Trigonal Cu2RuBr6 from first principles

Cu2RuBr6 was modelled from Ag2RuBr6 (R-3; itself a constructed crystal) by replacing Ag by Li, then replacing Li by Cu.

Method
The geometry is from rev-vdW-DF2 (VASP, 520 eV cutoff) under symmetry constraints. Values from LDA (GPAW) follow a separate relaxation.

Computing times, on virtual CPUs of a shared Intel Xeon server
Method | k-points | One run
rev-vdW-DF2 (VASP) | 5×5×5 | not given
LDA (GPAW) | 5×5×5 | 2 min on 4 CPUs
HSE06 (Quantum ESPRESSO) | 3×3×3 | not given
One run is the wall time to compute the 9-atom cell from scratch, at fixed geometry with those k-points, plus any analysis of its bands, orbitals and charges, which differs between methods.

The formation energy's elemental references include the Br2 molecule. Optical values are for the mean permittivity over polarisations, from direct transitions, broadened by 0.1 eV or more, and lack excitons, local fields and phonons. They have a k-mesh of their own (8×8×8), which can leave them a few per cent off. Where d or f shells are partly filled, semilocal DFT can put their empty levels several eV too low, or make an insulator a metal, and the spectrum is then far off. In tests on known crystals, the index and extinction at 193 nm were typically 0.1 off, and at times 0.6. The spins were started parallel, and another order may lie lower.

Properties
Formation energy (eV/atom): rev-vdW-DF2 gives −0.528
Spin moment per atom (μB): rev-vdW-DF2 gives 0.22, LDA gives 0.06
Volume per atom (Å³): rev-vdW-DF2 gives 23.66
Reflectance at 589 nm (%): rev-vdW-DF2 gives 21.1
Refractive index at 589 nm: rev-vdW-DF2 gives 2.35
Extinction coefficient at 193 nm: rev-vdW-DF2 gives 1.12

It has no band gap in rev-vdW-DF2. PBEsol+DMFT in the program w2dynamics has no result, as it moved more charge than its fixed density allows.

Structure
The crystal is trigonal (R-3). Its primitive cell in POSCAR format:
Cu2RuBr6
1.0
3.2412 1.8713 5.8522
-3.2412 1.8713 5.8522
0 -3.7426 5.8522
Br Ru Cu
6 1 2
Direct
0.2407 0.6015 0.9176
0.7593 0.3985 0.0824
0.6015 0.9176 0.2407
0.3985 0.0824 0.7593
0.9176 0.2407 0.6015
0.0824 0.7593 0.3985
0 0 0
0.6676 0.6676 0.6676
0.3324 0.3324 0.3324

Cu has 6 Br at 2.62 Å; Ru has 6 Br at 2.50 Å.